Relaxed point defects in ScNi2P2 (I4/mmm)

Each is one defect in a periodic cell, named by the atoms that it adds and removes. Nearby atoms may have rearranged, and its site needn't be the most stable one. Unless it was free, the lattice is the bulk crystal's, which may come from another functional.

One interstitial H atom (HNi4P4Sc2), relaxed in r2SCAN with the lattice free:
11
Lattice="3.78 3.8497 -0.0001 1.8982 -1.9332 4.5442 0 -0.0002 -9.0882" pbc="T T T"
Ni 1.907 0.146 -6.932
Ni 3.797 2.071 -6.894
Sc 1.871 -1.779 -4.608
P 3.792 0.255 -3.468
Ni 1.907 0.146 -2.318
Ni 3.797 2.071 -2.258
P 1.928 -1.8 -1.148
Sc 3.841 0.138 -0.064
H 1.907 0.146 0.613
P 1.92 -1.896 1.076
P 3.784 0.159 3.396
